Relaxed surfaces of Cd3In4Se9 (C2)

Miller indices refer to the conventional cell with roughly a = 13.1 Å, b = 5.8 Å, c = 12.4 Å, beta = 108.4°. A slab's termination, or an adsorbate's site, needn't be the most stable one. Unless it was free, the lattice is the bulk crystal's, which may come from another functional.

A (20-1) slab (12 Cd, 16 In and 36 Se atoms), relaxed in r2SCAN+rVV10 with the first 22 atoms held:
64
Lattice="11.664 0 0 2.916 12.0384 0 0 0 27.3357" pbc="T T F"
In 5.925 7.193 11.55
In 11.757 7.193 11.55
Se 7.448 11.87 11.945
Se 13.28 11.87 11.945
Cd 2.815 4.23 12.346
Cd 8.647 4.23 12.346
Se 4.212 8.777 12.711
Se 10.044 8.777 12.711
Se 1.602 6.287 13.405
Se 7.434 6.287 13.405
Cd 5.818 10.667 13.668
Cd 11.65 10.667 13.668
Se 4.518 3.009 13.93
Se 10.35 3.009 13.93
Se 1.296 0.519 14.624
Se 7.128 0.519 14.624
Cd 5.731 5.066 14.989
Cd 11.563 5.066 14.989
Se 7.448 9.464 15.391
Se 13.28 9.464 15.391
In 3.009 2.103 15.786
In 8.841 2.103 15.786
Se 1.242 4.686 7.226
Se 7.293 4.447 7.267
Se 4.213 1.753 8.001
Se 9.869 2 8.127
Cd 11.621 0.275 8.255
Cd 8.283 6.106 8.847
Se 10.3 10.929 8.832
Cd 2.599 6.036 8.862
Se 4.623 10.724 8.952
In 5.922 3.31 9.052
In 11.773 3.586 9.159
Se 13.015 8.274 9.524
Se 7.174 8.344 9.572
In 3.093 0.803 10.036
In 8.618 0.675 10.144
Se 4.512 5.248 10.436
Se 10.248 5.338 10.462
In 8.874 10.022 10.723
In 2.907 9.907 10.815
Se 1.283 2.367 11.164
Se 7.067 2.416 11.259
Se 9.98 6.874 16.079
Se 4.204 6.935 16.172
In 2.918 11.419 16.52
In 8.863 11.319 16.613
Se 1.515 3.971 16.867
Se 7.413 4.035 16.909
In 11.532 8.616 17.194
In 6.012 8.498 17.3
Se 4.284 0.982 17.761
Se 10.064 0.982 17.816
In 3.047 5.715 18.182
In 8.821 5.978 18.283
Se 4.63 10.62 18.387
Cd 5.495 3.211 18.477
Cd 11.222 3.227 18.478
Se 10.291 10.397 18.501
Cd 2.881 9.026 19.082
Se 12.796 7.296 19.208
Se 7.124 7.546 19.338
Se 4.165 4.595 20.11
Se 10.205 4.857 20.07

A (20-1) slab (6 Cd, 8 In and 18 Se atoms), relaxed in r2SCAN+rVV10 with the first 12 atoms held:
32
Lattice="5.832 0 0 2.916 12.0384 0 0 0 27.0733" pbc="T T F"
Se 1.294 2.337 11.3
In 5.925 7.193 11.55
Se 7.448 11.87 11.945
Cd 2.815 4.23 12.346
Se 4.212 8.777 12.711
Se 1.602 6.287 13.405
Cd 5.818 10.667 13.668
Se 4.518 3.009 13.93
Se 1.296 0.519 14.624
Cd 5.731 5.066 14.989
Se 7.448 9.464 15.391
In 3.009 2.103 15.786
Se 1.412 4.406 7.277
Cd 5.737 0.159 8.111
Se 4.055 1.984 8.074
Cd 2.503 6.097 8.803
Se 4.649 10.717 8.898
In 5.969 3.511 9.253
Se 7.153 8.325 9.474
In 2.937 0.732 10.154
Se 4.433 5.323 10.401
In 2.923 9.896 10.833
Se 4.242 6.969 15.993
In 3.007 11.3 16.638
Se 1.611 4.058 16.822
In 5.844 8.614 17.326
Se 4.28 1.006 17.75
In 3.056 6.037 18.156
Cd 5.467 3.254 18.377
Se 4.434 10.401 18.494
Se 7.172 7.556 19.214
Se 4.389 4.871 19.949

A (42-3) slab (15 Cd, 20 In and 45 Se atoms), relaxed in r2SCAN+rVV10 with the first 16 atoms held:
80
Lattice="12.3866 0 0 0.0805 17.6469 0 0 0 23.1013" pbc="T T F"
Se 4.595 0.447 11.351
Cd 6.793 1.917 11.399
Se 11.541 2.38 11.362
Cd 1.37 3.839 11.532
Cd 8.292 5.647 11.541
In 2.757 7.802 11.547
Se 9.233 12.313 11.54
Se 3.556 13.927 11.491
Se 10.501 15.857 11.499
Se 7.594 8.282 11.566
In 9.759 9.809 11.566
Se 2.276 10.357 11.576
In 0.08 17.571 11.568
Se 6.007 4.398 11.75
Se 0.584 6.372 11.733
In 5.498 15.657 11.65
Se 4.833 0.516 6.446
Se 11.867 2.442 6.542
Se 9.072 12.188 7.043
Se 7.774 8.434 7.213
Se 2.161 10.142 7.152
Se 0.758 6.48 7.344
Se 3.371 14.254 7.268
Se 10.309 16.222 7.274
Se 6.083 4.442 7.357
In 0.979 4.012 7.737
Cd 5.284 16.068 7.7
Cd 12.196 0.281 7.767
Cd 6.507 1.795 7.753
In 7.988 6.088 7.895
In 10.749 13.756 7.923
In 3.807 11.784 7.951
Cd 6.151 8.796 9.18
Se 3.927 7.35 9.279
Se 10.863 9.292 9.283
Cd 0.793 10.572 9.298
Cd 7.825 12.391 9.273
Se 8.486 1.614 9.407
Se 2.788 3.128 9.391
Se 9.788 5.067 9.413
In 11.749 6.857 9.439
In 4.719 4.903 9.548
In 2.09 14.736 9.495
Se 6.97 15.132 9.496
In 9.051 16.753 9.537
Se 1.695 17.299 9.52
Se 5.513 11.284 9.748
Se 12.428 13.176 9.739
Se 5.443 11.165 13.362
Se 12.409 13.13 13.375
Se 9.927 5.432 13.602
Se 4.218 6.96 13.563
Se 11.125 8.901 13.622
In 0.663 10.645 13.591
Cd 7.602 12.74 13.576
In 3.355 0.892 13.651
Se 8.189 1.442 13.667
In 10.399 2.883 13.688
Se 2.929 3.506 13.67
In 6.133 8.704 13.728
Cd 2.248 14.688 13.736
Cd 9.043 16.461 13.726
Se 6.742 15.195 13.834
Se 1.26 17.144 13.835
Cd 9.332 9.849 15.228
In 3.802 11.885 15.181
In 10.749 13.806 15.199
Cd 8.01 5.676 15.272
Cd 2.438 7.616 15.319
In 6.344 2.187 15.416
In 1.021 3.983 15.364
Se 4.739 0.302 15.714
Se 11.671 2.212 15.778
Se 1.96 10.178 15.836
Se 10.591 16.186 15.788
Se 7.418 8.223 15.899
Se 8.863 12.254 15.95
Se 3.511 14.186 15.953
Se 6.355 4.332 16.609
Se 0.826 6.15 16.558

A (20-3) slab (18 Cd, 24 In and 54 Se atoms), relaxed in r2SCAN+rVV10 with the first 38 atoms held:
96
Lattice="11.664 0 0 2.916 19.6551 0 0 0 26.3196" pbc="T T F"
Se 4.407 1.876 11.176
Se 10.239 1.876 11.176
Se 1.296 8.262 11.195
Se 7.128 8.262 11.195
Se 4.212 15.145 11.158
Se 10.044 15.145 11.158
In 2.938 12.979 11.842
In 8.77 12.979 11.842
Cd 5.731 19.437 11.89
Cd 11.563 19.437 11.89
Se 7.434 17.475 12.277
Se 13.266 17.475 12.277
Se 1.294 4.704 12.496
Se 7.126 4.704 12.496
Se 4.532 11.094 12.657
Se 10.364 11.094 12.657
In 5.925 15.571 13.075
In 11.757 15.571 13.075
In 5.925 2.535 13.245
In 11.757 2.535 13.245
Cd 2.902 9.053 13.16
Cd 8.734 9.053 13.16
Se 4.532 7.013 13.663
Se 10.364 7.013 13.663
Se 7.126 13.402 13.824
Se 12.958 13.402 13.824
Se 1.602 0.631 14.043
Se 7.434 0.631 14.043
Cd 2.815 18.324 14.429
Cd 8.647 18.324 14.429
In 2.938 5.127 14.478
In 8.77 5.127 14.478
Se 7.128 9.844 15.125
Se 12.96 9.844 15.125
Se 4.407 16.23 15.144
Se 10.239 16.23 15.144
Se 4.212 2.961 15.162
Se 10.044 2.961 15.162
Se 1.66 7.313 6.893
Se 4.276 0.649 7.16
Se 10.043 0.751 7.213
Se 7.09 16.056 7.732
Se 13.022 16.083 7.78
Se 7.4 3.109 8.233
Cd 12.097 5.564 8.182
Se 1.6 3.198 8.257
Se 4.486 9.918 8.321
In 6.175 18.28 8.267
In 12.091 18.307 8.288
Se 10.262 9.997 8.418
Cd 5.686 4.798 8.859
In 5.901 1.12 9.041
In 11.762 1.28 9.019
In 2.83 8.089 8.978
Cd 6.099 14.526 9.467
Cd 11.957 14.566 9.488
In 9.163 8.154 9.652
Se 7.45 12.304 9.714
Se 13.323 12.332 9.675
Se 10.211 5.869 9.937
Se 10.04 18.631 9.875
Se 4.169 18.719 9.863
Se 4.219 6.151 10.261
In 5.738 10.415 10.438
Cd 2.769 3.945 10.459
Cd 8.627 3.87 10.48
In 11.712 10.437 10.499
In 11.712 7.67 15.82
Cd 8.628 14.234 15.839
In 5.738 7.69 15.882
Cd 2.768 14.163 15.861
Se 4.217 11.956 16.059
Se 10.213 12.236 16.382
Se 7.122 19.13 16.442
Se 12.918 19.043 16.459
Se 1.661 5.778 16.645
Se 7.448 5.798 16.606
In 9.163 9.952 16.667
Cd 6.123 3.557 16.837
Cd 11.935 3.563 16.846
In 2.83 10.018 17.341
In 11.759 16.828 17.301
In 5.903 16.984 17.278
Cd 5.687 13.308 17.46
Se 10.26 8.107 17.9
Se 4.487 8.19 17.999
In 9.172 19.46 18.03
Cd 12.097 12.543 18.138
Se 13.262 14.91 18.063
Se 7.402 14.995 18.086
In 3.262 19.475 18.055
Se 7.183 2.029 18.539
Se 1.269 2.042 18.585
Se 10.038 17.359 19.104
Se 4.279 17.451 19.161
Se 1.66 10.793 19.427

A (100) slab (6 Cd, 8 In and 18 Se atoms), relaxed in r2SCAN+rVV10:
32
Lattice="5.832 0 0 0 12.4801 0 0 0 25.2292" pbc="T T F"
Se 1.323 4.034 7.077
Se 1.587 0.145 7.222
Se 1.432 8.37 7.244
Cd 2.599 6.061 7.789
In 2.632 10.555 7.999
Se 4.19 2.095 9.25
In 0.213 3.909 9.321
Cd 0.124 0.131 9.372
In 0.089 8.324 9.498
Se 4.493 6.149 9.579
Se 4.414 10.403 9.807
Se 1.656 8.56 11.513
In 3.023 2.089 11.578
Se 1.646 12.355 11.579
Se 1.319 4.074 11.679
Cd 2.823 6.227 11.761
Cd 5.739 8.443 13.468
Se 4.235 10.596 13.55
In 0.107 0.101 13.651
Se 4.562 2.315 13.651
Se 4.572 6.111 13.716
Se 1.498 4.267 15.422
In 3.005 6.347 15.731
Se 1.577 8.521 15.65
Cd 3.04 2.059 15.858
In 3.129 10.761 15.908
Se 1.274 0.095 15.979
In 5.548 4.115 17.23
Cd 5.515 8.609 17.44
Se 4.503 2.046 18.007
Se 4.348 6.3 17.985
Se 4.239 10.637 18.152
